Relaxed structures from a DFT study of these cases:
- trimethoxy(phenyl)silane adsorbed on bare Mo(110)
- the reaction SiPh(OMe)3 → SiPh(OMe)2* + OMe* (SiPh(OMe)3 = trimethoxy(phenyl)silane) on bare Mo(110)
- the reaction SiPh(OMe)3 → C9H13O3Si* + H* (by C-H scission; SiPh(OMe)3 = trimethoxy(phenyl)silane) on bare Mo(110)

They can include metastable forms and reference structures, such as a clean host or a free molecule. Learned potentials proposed many of the starting structures, and made any amorphous part.

A slab (C9H14Mo64O3Si), relaxed in r2SCAN+rVV10 with the first 32 atoms held:
91
Lattice="10.8912 0 0 -3.6304 10.2683 0 0 0 30" pbc="T T F"
Mo 0.908 1.284 6
Mo 3.63 1.284 6
Mo 6.353 1.284 6
Mo 9.076 1.284 6
Mo 0 3.851 6
Mo 2.723 3.851 6
Mo 5.446 3.851 6
Mo 8.168 3.851 6
Mo -0.908 6.418 6
Mo 1.815 6.418 6
Mo 4.538 6.418 6
Mo 7.261 6.418 6
Mo -1.815 8.985 6
Mo 0.908 8.985 6
Mo 3.63 8.985 6
Mo 6.353 8.985 6
Mo 0 0 8.223
Mo 2.723 0 8.223
Mo 5.446 0 8.223
Mo 8.168 0 8.223
Mo -0.908 2.567 8.223
Mo 1.815 2.567 8.223
Mo 4.538 2.567 8.223
Mo 7.261 2.567 8.223
Mo -1.815 5.134 8.223
Mo 0.908 5.134 8.223
Mo 3.63 5.134 8.223
Mo 6.353 5.134 8.223
Mo -2.723 7.701 8.223
Mo 0 7.701 8.223
Mo 2.723 7.701 8.223
Mo 5.446 7.701 8.223
Mo 0.91 1.278 10.442
Mo 8.167 3.838 10.427
Mo -0.898 6.411 10.435
Mo 4.543 6.417 10.442
Mo 0.919 8.99 10.428
Mo 6.35 8.987 10.449
Mo 3.619 1.291 10.457
Mo 6.358 1.28 10.453
Mo 9.08 1.281 10.466
Mo -0.003 3.84 10.455
Mo 2.703 3.865 10.472
Mo 5.435 3.859 10.456
Mo 1.824 6.425 10.455
Mo 7.271 6.412 10.459
Mo -1.806 8.977 10.46
Mo 3.635 8.981 10.465
Mo 5.449 0.004 12.579
Mo 8.168 0 12.6
Mo 4.576 2.54 12.552
Mo 9.987 2.549 12.571
Mo 7.257 2.564 12.58
Mo 6.362 5.133 12.557
Mo 2.741 7.703 12.57
Mo 5.465 7.708 12.586
Mo 8.118 7.737 12.605
Mo 7.259 10.246 12.587
Mo -0.906 10.261 12.558
Mo 1.835 2.539 12.677
Mo -1.806 5.132 12.664
Mo 0.939 5.113 12.701
Mo 3.665 5.123 12.678
Mo 0.004 7.693 12.665
C -1.571 6.884 14.619
C -0.556 4.635 14.752
C -1.728 5.457 14.841
C 0.886 6.684 14.762
C -0.28 7.512 14.845
C 0.785 5.223 14.869
H -2.449 7.502 14.882
O 1.99 2.669 14.951
O 3.621 4.913 14.951
H -0.658 3.595 15.071
H 1.83 7.129 15.082
H 8.269 5.074 15.317
H -0.221 8.487 15.314
H 3.13 1.016 15.435
Si 2.182 4.249 15.45
H 5.564 4.517 15.516
H 1.363 0.833 15.624
H 5.069 6.232 15.571
C 2.21 1.504 15.772
C 4.761 5.208 15.786
H 2.304 1.802 16.816
H 4.486 5.091 16.833
O 2.354 4.191 17.081
H 0.488 4.93 17.643
H 0.765 3.212 18.006
C 1.237 4.199 17.962
H 1.594 4.462 18.957

A slab (C9H14Mo64O3Si), relaxed in r2SCAN+rVV10 with the first 32 atoms held:
91
Lattice="10.8912 0 0 -3.6304 10.2683 0 0 0 30" pbc="T T F"
Mo 0.908 1.284 6
Mo 3.63 1.284 6
Mo 6.353 1.284 6
Mo 9.076 1.284 6
Mo 0 3.851 6
Mo 2.723 3.851 6
Mo 5.446 3.851 6
Mo 8.168 3.851 6
Mo -0.908 6.418 6
Mo 1.815 6.418 6
Mo 4.538 6.418 6
Mo 7.261 6.418 6
Mo -1.815 8.985 6
Mo 0.908 8.985 6
Mo 3.63 8.985 6
Mo 6.353 8.985 6
Mo 0 0 8.223
Mo 2.723 0 8.223
Mo 5.446 0 8.223
Mo 8.168 0 8.223
Mo -0.908 2.567 8.223
Mo 1.815 2.567 8.223
Mo 4.538 2.567 8.223
Mo 7.261 2.567 8.223
Mo -1.815 5.134 8.223
Mo 0.908 5.134 8.223
Mo 3.63 5.134 8.223
Mo 6.353 5.134 8.223
Mo -2.723 7.701 8.223
Mo 0 7.701 8.223
Mo 2.723 7.701 8.223
Mo 5.446 7.701 8.223
Mo 9.082 1.277 10.445
Mo 2.738 3.838 10.45
Mo 8.15 3.852 10.449
Mo -0.912 6.437 10.434
Mo 1.827 6.409 10.44
Mo 7.279 6.418 10.438
Mo -1.806 8.995 10.444
Mo 3.632 8.987 10.443
Mo 0.913 1.281 10.45
Mo 3.633 1.274 10.458
Mo 6.349 1.289 10.471
Mo 5.427 3.845 10.458
Mo -0.014 3.861 10.454
Mo 4.55 6.409 10.46
Mo 0.911 8.981 10.46
Mo 6.365 8.978 10.464
Mo 0.912 5.12 12.547
Mo 10.884 0.001 12.591
Mo -0.866 2.527 12.573
Mo 1.816 2.535 12.567
Mo 7.319 2.551 12.576
Mo 3.588 5.147 12.639
Mo 0.015 7.692 12.572
Mo 2.73 7.724 12.57
Mo 5.398 7.718 12.591
Mo -0.917 10.255 12.582
Mo 1.829 10.258 12.582
Mo 4.551 10.26 12.6
Mo 4.54 2.573 12.677
Mo -1.774 5.117 12.718
Mo 6.357 5.13 12.664
Mo -2.711 7.673 12.69
C 6.493 6.699 14.594
C 7.619 4.493 14.679
C 6.383 5.252 14.833
C 8.913 5.137 14.886
O 3.559 5.216 14.941
C -1.94 6.583 14.889
H 5.597 7.293 14.857
C 7.763 7.371 14.864
O 4.802 2.802 14.961
H 7.585 3.433 14.965
H -1.027 7.05 15.252
H 7.757 8.344 15.341
Si 4.918 4.392 15.436
H -1.195 4.589 15.397
H 1.721 6.007 15.364
H 5.428 0.921 15.509
H 1.805 4.225 15.461
C 2.329 5.159 15.689
H 3.694 1.247 15.752
C 4.698 1.66 15.845
H 2.545 5.222 16.756
H 4.901 1.972 16.868
O 4.842 4.289 17.071
H 6.297 5.674 17.621
H 4.619 6.222 17.822
C 5.288 5.358 17.898
H 5.292 5.005 18.929

A slab (C9H14Mo64O3Si), relaxed in r2SCAN+rVV10 with the first 32 atoms held:
91
Lattice="10.8912 0 0 -3.6304 10.2683 0 0 0 30" pbc="T T F"
Mo 0.908 1.284 6
Mo 3.63 1.284 6
Mo 6.353 1.284 6
Mo 9.076 1.284 6
Mo 0 3.851 6
Mo 2.723 3.851 6
Mo 5.446 3.851 6
Mo 8.168 3.851 6
Mo -0.908 6.418 6
Mo 1.815 6.418 6
Mo 4.538 6.418 6
Mo 7.261 6.418 6
Mo -1.815 8.985 6
Mo 0.908 8.985 6
Mo 3.63 8.985 6
Mo 6.353 8.985 6
Mo 0 0 8.223
Mo 2.723 0 8.223
Mo 5.446 0 8.223
Mo 8.168 0 8.223
Mo -0.908 2.567 8.223
Mo 1.815 2.567 8.223
Mo 4.538 2.567 8.223
Mo 7.261 2.567 8.223
Mo -1.815 5.134 8.223
Mo 0.908 5.134 8.223
Mo 3.63 5.134 8.223
Mo 6.353 5.134 8.223
Mo -2.723 7.701 8.223
Mo 0 7.701 8.223
Mo 2.723 7.701 8.223
Mo 5.446 7.701 8.223
Mo 0.915 1.295 10.435
Mo 5.434 3.834 10.424
Mo 8.156 3.846 10.441
Mo 1.819 6.414 10.447
Mo 4.542 6.4 10.44
Mo 7.258 6.404 10.442
Mo -1.824 9.004 10.45
Mo 3.636 8.971 10.448
Mo 3.627 1.282 10.455
Mo 6.367 1.276 10.464
Mo 9.094 1.265 10.458
Mo -0.017 3.858 10.466
Mo 2.725 3.851 10.455
Mo -0.908 6.435 10.454
Mo 0.915 8.98 10.461
Mo 6.362 8.987 10.482
Mo 2.712 0.015 12.561
Mo 5.421 0.003 12.574
Mo -0.897 2.57 12.553
Mo 1.843 2.584 12.589
Mo 4.533 2.57 12.568
Mo 7.281 2.575 12.559
Mo 0.938 5.119 12.576
Mo 3.648 5.149 12.586
Mo 6.36 5.139 12.607
Mo 0.049 7.683 12.587
Mo 2.726 7.67 12.593
Mo 0.027 0.051 12.685
Mo -1.797 5.119 12.746
Mo -2.688 7.679 12.652
Mo 5.433 7.763 12.666
Mo 4.487 10.222 12.677
C 6.788 7.393 14.579
C 6.394 5.986 14.756
C -1.724 6.687 14.828
C -2.712 7.722 14.833
O 7.987 0.037 14.863
C 7.396 4.969 14.857
C 8.806 5.298 14.931
Si 5.575 8.993 14.914
O 6.876 10.144 14.861
H -0.713 6.964 15.13
H 6.089 0.735 15.199
H 7.098 3.997 15.242
H 5.417 5.773 15.179
H -2.415 8.702 15.178
H 9.876 1.766 15.448
H -1.405 4.611 15.42
H 2.659 9.243 15.446
C 3.131 10.225 15.583
C -0.327 0.976 15.774
H 0.695 1.357 15.773
O 5.22 8.691 16.503
H 6.952 0.117 16.646
H 10.276 0.638 16.772
H 5.879 6.841 17.203
C 5.964 7.909 17.418
H 7.026 8.175 17.407
H 5.563 8.099 18.415

A slab (C9H14Mo64O3Si), relaxed in r2SCAN+rVV10 with the first 32 atoms held:
91
Lattice="10.8912 0 0 -3.6304 10.2683 0 0 0 30" pbc="T T F"
Mo 0.908 1.284 6
Mo 3.63 1.284 6
Mo 6.353 1.284 6
Mo 9.076 1.284 6
Mo 0 3.851 6
Mo 2.723 3.851 6
Mo 5.446 3.851 6
Mo 8.168 3.851 6
Mo -0.908 6.418 6
Mo 1.815 6.418 6
Mo 4.538 6.418 6
Mo 7.261 6.418 6
Mo -1.815 8.985 6
Mo 0.908 8.985 6
Mo 3.63 8.985 6
Mo 6.353 8.985 6
Mo 0 0 8.223
Mo 2.723 0 8.223
Mo 5.446 0 8.223
Mo 8.168 0 8.223
Mo -0.908 2.567 8.223
Mo 1.815 2.567 8.223
Mo 4.538 2.567 8.223
Mo 7.261 2.567 8.223
Mo -1.815 5.134 8.223
Mo 0.908 5.134 8.223
Mo 3.63 5.134 8.223
Mo 6.353 5.134 8.223
Mo -2.723 7.701 8.223
Mo 0 7.701 8.223
Mo 2.723 7.701 8.223
Mo 5.446 7.701 8.223
Mo 1.796 6.43 10.437
Mo 4.535 6.397 10.426
Mo -1.793 9 10.447
Mo 0.897 8.989 10.445
Mo 0.917 1.298 10.452
Mo 3.638 1.294 10.455
Mo 6.364 1.277 10.455
Mo 9.066 1.288 10.457
Mo 5.454 3.826 10.452
Mo -0.013 3.855 10.454
Mo 2.721 3.851 10.455
Mo 8.173 3.852 10.461
Mo -0.935 6.431 10.469
Mo 7.233 6.418 10.46
Mo 3.657 8.97 10.464
Mo 6.376 8.978 10.456
Mo -0.017 0.056 12.547
Mo 3.588 5.116 12.535
Mo 5.47 0.006 12.558
Mo 1.803 2.58 12.569
Mo 4.554 2.574 12.577
Mo 7.274 2.557 12.611
Mo 9.962 2.58 12.606
Mo -1.803 5.139 12.62
Mo 0.891 5.115 12.567
Mo 6.346 5.093 12.594
Mo 2.718 7.681 12.554
Mo 4.492 10.26 12.632
Mo 2.767 0.015 12.653
Mo -2.681 7.74 12.715
Mo 0.03 7.691 12.655
Mo 5.371 7.657 12.732
C 7.136 9.001 14.521
C 6.23 6.374 14.635
C 7.691 6.611 14.723
C 5.703 8.768 14.744
H -3.442 10.046 14.739
H 5.892 5.362 14.907
C -2.772 7.98 14.895
O -0.941 10.141 14.942
C 5.289 7.425 14.958
O 0.086 7.637 14.969
H 8.3 5.81 15.149
H 5.097 9.597 15.119
H 1.717 6.488 15.426
H 4.326 7.184 15.387
H 3.88 1.453 15.519
H 2.001 8.252 15.472
Si -1.174 8.576 15.477
H 2.124 1.744 15.604
C 1.297 7.45 15.725
C 2.918 1.016 15.791
H 2.923 0.703 16.836
H 1.067 7.463 16.79
O -1.027 8.607 17.107
H 7.887 8.204 17.629
C -2.131 8.755 17.991
H -2.402 9.809 18.1
H -1.839 8.364 18.965

A slab (C9H14Mo64O3Si), relaxed in r2SCAN+rVV10 with the first 32 atoms held:
91
Lattice="10.8912 0 0 -3.6304 10.2683 0 0 0 30" pbc="T T F"
Mo 0.908 1.284 6
Mo 3.63 1.284 6
Mo 6.353 1.284 6
Mo 9.076 1.284 6
Mo 0 3.851 6
Mo 2.723 3.851 6
Mo 5.446 3.851 6
Mo 8.168 3.851 6
Mo -0.908 6.418 6
Mo 1.815 6.418 6
Mo 4.538 6.418 6
Mo 7.261 6.418 6
Mo -1.815 8.985 6
Mo 0.908 8.985 6
Mo 3.63 8.985 6
Mo 6.353 8.985 6
Mo 0 0 8.223
Mo 2.723 0 8.223
Mo 5.446 0 8.223
Mo 8.168 0 8.223
Mo -0.908 2.567 8.223
Mo 1.815 2.567 8.223
Mo 4.538 2.567 8.223
Mo 7.261 2.567 8.223
Mo -1.815 5.134 8.223
Mo 0.908 5.134 8.223
Mo 3.63 5.134 8.223
Mo 6.353 5.134 8.223
Mo -2.723 7.701 8.223
Mo 0 7.701 8.223
Mo 2.723 7.701 8.223
Mo 5.446 7.701 8.223
Mo 0.917 1.257 10.448
Mo -0.01 3.828 10.442
Mo 2.695 3.835 10.444
Mo 5.425 3.851 10.448
Mo 8.151 3.864 10.438
Mo 1.817 6.397 10.409
Mo 7.245 6.425 10.45
Mo 3.651 9.013 10.448
Mo 3.636 1.279 10.453
Mo 6.35 1.282 10.455
Mo 9.082 1.304 10.455
Mo -0.886 6.402 10.475
Mo 4.527 6.45 10.451
Mo -1.802 8.977 10.45
Mo 0.917 8.978 10.482
Mo 6.351 8.99 10.465
Mo 9.965 2.592 12.522
Mo 8.191 0.06 12.614
Mo 1.815 2.526 12.598
Mo 4.564 2.549 12.621
Mo 7.223 2.601 12.569
Mo 3.632 5.087 12.632
Mo 6.367 5.132 12.577
Mo 9.039 5.127 12.589
Mo -2.709 7.704 12.587
Mo -0.07 7.686 12.643
Mo -3.611 10.261 12.567
Mo -0.912 10.258 12.608
Mo 1.748 10.267 12.615
Mo 2.723 7.742 12.661
Mo 5.499 7.667 12.679
Mo 0.875 5.114 12.75
C 2.548 6.339 14.285
C 1.588 3.795 14.658
C 1.138 6.199 14.698
C 3.053 3.998 14.777
C 3.501 5.345 14.792
Si 3.638 8.632 14.781
O 4.255 10.237 14.774
H 1.219 2.799 14.934
O 5.151 7.812 14.91
C 0.679 4.883 14.981
H 0.583 7.082 15.04
H 4.452 5.63 15.222
H 3.645 3.222 15.263
H -0.287 4.687 15.433
H 7.041 1.686 15.546
H 6.573 9.188 15.562
H 8.808 1.529 15.724
C 7.859 0.991 15.768
H 6.955 7.47 15.82
C 6.159 8.216 15.846
O 3.021 8.648 16.307
H 7.707 0.54 16.748
H 5.724 8.275 16.847
H 1.978 7.003 17.03
H 3.738 6.907 17.199
C 2.88 7.585 17.23
H 2.807 8.017 18.23

A slab (C9H14Mo64O3Si), relaxed in r2SCAN+rVV10 with the first 32 atoms held:
91
Lattice="10.8912 0 0 -3.6304 10.2683 0 0 0 30" pbc="T T F"
Mo 0.908 1.284 6
Mo 3.63 1.284 6
Mo 6.353 1.284 6
Mo 9.076 1.284 6
Mo 0 3.851 6
Mo 2.723 3.851 6
Mo 5.446 3.851 6
Mo 8.168 3.851 6
Mo -0.908 6.418 6
Mo 1.815 6.418 6
Mo 4.538 6.418 6
Mo 7.261 6.418 6
Mo -1.815 8.985 6
Mo 0.908 8.985 6
Mo 3.63 8.985 6
Mo 6.353 8.985 6
Mo 0 0 8.223
Mo 2.723 0 8.223
Mo 5.446 0 8.223
Mo 8.168 0 8.223
Mo -0.908 2.567 8.223
Mo 1.815 2.567 8.223
Mo 4.538 2.567 8.223
Mo 7.261 2.567 8.223
Mo -1.815 5.134 8.223
Mo 0.908 5.134 8.223
Mo 3.63 5.134 8.223
Mo 6.353 5.134 8.223
Mo -2.723 7.701 8.223
Mo 0 7.701 8.223
Mo 2.723 7.701 8.223
Mo 5.446 7.701 8.223
Mo 0.919 1.275 10.442
Mo 3.646 1.277 10.449
Mo 6.355 1.287 10.441
Mo 2.708 3.862 10.442
Mo -0.891 6.406 10.45
Mo 0.914 8.988 10.435
Mo 3.625 9.002 10.448
Mo 6.351 8.982 10.434
Mo 9.083 1.283 10.464
Mo -0.002 3.846 10.45
Mo 8.163 3.849 10.457
Mo 5.425 3.862 10.461
Mo 1.812 6.413 10.476
Mo 4.523 6.422 10.452
Mo 7.261 6.422 10.455
Mo -1.802 8.977 10.454
Mo 1.817 2.54 12.545
Mo 4.528 2.614 12.547
Mo 2.711 0.018 12.636
Mo 8.218 0.013 12.563
Mo 7.257 2.577 12.585
Mo 9.954 2.556 12.575
Mo 0.873 5.068 12.645
Mo 6.381 5.137 12.583
Mo 9.05 5.116 12.574
Mo 2.753 7.716 12.625
Mo 5.455 7.735 12.566
Mo 8.129 7.686 12.559
Mo 7.263 10.254 12.587
Mo 5.467 0.029 12.707
Mo 3.661 5.137 12.678
Mo -0.018 7.692 12.689
C 3.978 0.047 14.775
C 1.552 7.682 14.752
C 2.371 8.892 14.761
C -0.489 9.131 14.761
O 0.963 4.995 14.944
C 0.097 7.82 14.868
C 1.77 10.19 14.918
O 3.574 5.398 14.98
H 3.535 0.976 15.118
H 3.402 8.809 15.095
H -1.51 9.231 15.116
H 5.965 0.714 15.39
H 1.477 3.033 15.414
H -0.262 3.427 15.436
Si 2.13 6.081 15.415
H -0.479 7.04 15.352
H 5.357 4.549 15.518
H 5.363 6.326 15.486
C 0.734 3.788 15.695
C 4.784 5.443 15.767
H 0.805 4.004 16.763
H 4.525 5.462 16.825
O 2.231 6.1 17.047
H 1.285 7.905 17.486
C 1.415 6.899 17.893
H 0.429 6.443 18.022
H 1.904 6.966 18.865

A slab (C9H14Mo64O3Si), relaxed in r2SCAN+rVV10 with the first 32 atoms held:
91
Lattice="10.8912 0 0 -3.6304 10.2683 0 0 0 30" pbc="T T F"
Mo 0.908 1.284 6
Mo 3.63 1.284 6
Mo 6.353 1.284 6
Mo 9.076 1.284 6
Mo 0 3.851 6
Mo 2.723 3.851 6
Mo 5.446 3.851 6
Mo 8.168 3.851 6
Mo -0.908 6.418 6
Mo 1.815 6.418 6
Mo 4.538 6.418 6
Mo 7.261 6.418 6
Mo -1.815 8.985 6
Mo 0.908 8.985 6
Mo 3.63 8.985 6
Mo 6.353 8.985 6
Mo 0 0 8.223
Mo 2.723 0 8.223
Mo 5.446 0 8.223
Mo 8.168 0 8.223
Mo -0.908 2.567 8.223
Mo 1.815 2.567 8.223
Mo 4.538 2.567 8.223
Mo 7.261 2.567 8.223
Mo -1.815 5.134 8.223
Mo 0.908 5.134 8.223
Mo 3.63 5.134 8.223
Mo 6.353 5.134 8.223
Mo -2.723 7.701 8.223
Mo 0 7.701 8.223
Mo 2.723 7.701 8.223
Mo 5.446 7.701 8.223
Mo 0.905 1.274 10.449
Mo 9.079 1.279 10.444
Mo -0.011 3.848 10.442
Mo 2.711 3.827 10.433
Mo 5.43 3.841 10.449
Mo 8.155 3.843 10.449
Mo 4.556 6.432 10.444
Mo 7.278 6.423 10.434
Mo -1.803 9 10.43
Mo 3.647 8.99 10.425
Mo 3.629 1.274 10.451
Mo 6.346 1.287 10.475
Mo -0.901 6.426 10.468
Mo 1.817 6.415 10.464
Mo 0.921 8.971 10.475
Mo 6.369 8.981 10.461
Mo -0.875 2.547 12.574
Mo 7.321 2.523 12.573
Mo 1.822 2.594 12.577
Mo 3.654 5.049 12.592
Mo 0.97 5.116 12.64
Mo 6.417 5.159 12.642
Mo 2.757 7.664 12.648
Mo 5.345 7.708 12.602
Mo -0.051 7.755 12.629
Mo 1.829 10.249 12.567
Mo 4.534 10.239 12.592
Mo -0.889 10.258 12.578
Mo 7.257 10.266 12.58
Mo 4.542 2.573 12.702
Mo -1.772 5.081 12.705
Mo -2.691 7.703 12.66
O 1.265 6.805 14.027
C 6.489 6.742 14.572
O 5.158 2.789 14.827
Si 4.718 4.48 14.79
C 7.642 4.595 14.799
C 6.4 5.311 14.843
H 5.567 7.323 14.794
C 7.729 7.459 14.837
C 8.924 5.265 14.904
C -1.954 6.712 14.881
H 7.629 3.537 15.065
H -1.074 7.218 15.258
H 7.694 8.445 15.285
H -1.148 4.739 15.383
C 1.432 6.828 15.452
H 5.21 0.903 15.614
H 2.407 6.404 15.697
H 1.357 7.863 15.797
C 4.854 1.894 15.903
H 0.656 6.217 15.92
H 3.776 1.861 16.076
O 3.917 4.723 16.222
H 5.373 2.224 16.806
H 5.615 5.093 17.383
C 4.534 4.95 17.48
H 4.103 5.846 17.933
H 4.345 4.1 18.142

A slab (C9H14Mo64O3Si), relaxed in r2SCAN+rVV10 with the first 32 atoms held:
91
Lattice="10.8912 0 0 -3.6304 10.2683 0 0 0 30" pbc="T T F"
Mo 0.908 1.284 6
Mo 3.63 1.284 6
Mo 6.353 1.284 6
Mo 9.076 1.284 6
Mo 0 3.851 6
Mo 2.723 3.851 6
Mo 5.446 3.851 6
Mo 8.168 3.851 6
Mo -0.908 6.418 6
Mo 1.815 6.418 6
Mo 4.538 6.418 6
Mo 7.261 6.418 6
Mo -1.815 8.985 6
Mo 0.908 8.985 6
Mo 3.63 8.985 6
Mo 6.353 8.985 6
Mo 0 0 8.223
Mo 2.723 0 8.223
Mo 5.446 0 8.223
Mo 8.168 0 8.223
Mo -0.908 2.567 8.223
Mo 1.815 2.567 8.223
Mo 4.538 2.567 8.223
Mo 7.261 2.567 8.223
Mo -1.815 5.134 8.223
Mo 0.908 5.134 8.223
Mo 3.63 5.134 8.223
Mo 6.353 5.134 8.223
Mo -2.723 7.701 8.223
Mo 0 7.701 8.223
Mo 2.723 7.701 8.223
Mo 5.446 7.701 8.223
Mo 0.91 1.27 10.448
Mo 9.077 1.279 10.449
Mo 5.438 3.835 10.433
Mo 1.818 6.42 10.44
Mo 4.557 6.418 10.44
Mo 7.282 6.421 10.441
Mo -1.809 8.996 10.445
Mo 3.638 8.991 10.437
Mo 3.622 1.272 10.46
Mo 6.354 1.285 10.464
Mo 2.723 3.842 10.453
Mo -0.009 3.858 10.469
Mo 8.154 3.854 10.456
Mo -0.905 6.43 10.454
Mo 0.907 8.977 10.464
Mo 6.365 8.982 10.469
Mo 0.001 0.007 12.592
Mo -0.881 2.532 12.568
Mo 4.586 2.525 12.64
Mo 1.842 2.598 12.634
Mo 7.33 2.557 12.592
Mo 3.652 5.126 12.551
Mo -0.001 7.702 12.593
Mo 2.738 7.713 12.589
Mo 5.384 7.715 12.588
Mo -0.92 10.258 12.578
Mo 1.824 10.262 12.574
Mo 4.547 10.253 12.598
Mo -1.776 5.107 12.736
Mo 0.939 5.094 12.665
Mo 6.324 5.123 12.652
Mo 8.181 7.655 12.697
H 1.285 6.821 13.704
C 2.021 4.273 14.505
C 6.378 6.645 14.59
C 7.474 4.434 14.668
O 3.347 4.959 14.716
H 2.167 3.201 14.792
C 6.235 5.2 14.829
H 5.488 7.258 14.833
O 4.767 2.715 14.912
H 7.436 3.37 14.946
C 8.776 5.066 14.899
C -2.058 6.507 14.923
C 7.655 7.308 14.862
H 1.361 4.685 15.277
H -1.151 6.961 15.31
Si 4.736 4.312 15.371
H -1.351 4.505 15.424
H 7.649 8.275 15.352
H 5.604 0.924 15.483
H 3.837 1.044 15.691
C 4.784 1.574 15.799
H 4.928 1.912 16.824
O 4.538 4.239 16.989
H 5.595 5.92 17.619
H 3.821 6.089 17.618
C 4.65 5.4 17.806
H 4.619 5.083 18.847
